Relaxed crystal structures

DyVO4 (I41/amd), relaxed in PBE:
{"group": "I4_1/amd", "origin": 2, "cell": {"a": 7.195, "c": 6.306}, "sites": [["Dy", "4a", 0, 0.75, 0.125], ["V", "4b", 0, 0.25, 0.375], ["O", "16h", 0, 0.0662, 0.2009]]}

Al3VO6 (R-3), relaxed in PBE:
{"group": "R-3", "cell": {"a": 4.835, "c": 26.965}, "sites": [["V", "6c", 0, 0, 0.3265], ["Al", "6c", 0, 0, 0.0773], ["Al", "6c", 0, 0, 0.1764], ["Al", "6c", 0, 0, 0.4277], ["O", "18f", 0.6932, -0.0002, 0.1262], ["O", "18f", 0.314, 0.0115, 0.3785]]}

MgVO3 (P-1), relaxed in PBE:
{"group": "P-1", "cell": {"a": 5.503, "b": 5.438, "c": 5.567, "alpha": 53.76, "beta": 53.92, "gamma": 54.65}, "sites": [["Mg", "2i", 0.3498, 0.3585, 0.3545], ["V", "2i", 0.1556, 0.1546, 0.1328], ["O", "2i", 0.5725, 0.9424, 0.2253], ["O", "2i", 0.2271, 0.5599, 0.9549], ["O", "2i", 0.9466, 0.2199, 0.5634]]}

MgVO3 (P-1), no spin, relaxed in PBE:
{"group": "P-1", "cell": {"a": 5.419, "b": 5.488, "c": 5.742, "alpha": 52.31, "beta": 53.67, "gamma": 53.86}, "sites": [["Mg", "2i", 0.3549, 0.3614, 0.3436], ["V", "2i", 0.1962, 0.1313, 0.1279], ["O", "2i", 0.5698, 0.9394, 0.2402], ["O", "2i", 0.2197, 0.547, 0.9684], ["O", "2i", 0.9385, 0.2092, 0.5871]]}

BeAlVO4 (C2/m), relaxed in PBE:
{"group": "C2/m", "cell": {"a": 9.883, "b": 5.53, "c": 4.581, "beta": 89.72}, "sites": [["V", "4e", 0.25, 0.25, 0], ["Al", "2b", 0, 0.5, 0], ["Al", "2c", 0, 0, 0.5], ["Be", "4i", 0.3402, 0, 0.5708], ["O", "4i", 0.343, 0, 0.2278], ["O", "4i", 0.1803, 0, 0.7204], ["O", "8j", 0.4169, 0.2332, 0.7384]]}

VSi2O6 (P42/mnm), relaxed in PBE:
{"group": "P4_2/mnm", "cell": {"a": 4.322, "c": 8.367}, "sites": [["V", "2a", 0, 0, 0], ["Si", "4e", 0, 0, 0.3325], ["O", "4f", 0.3154, 0.3154, 0], ["O", "8j", 0.3001, 0.3001, 0.3234]]}
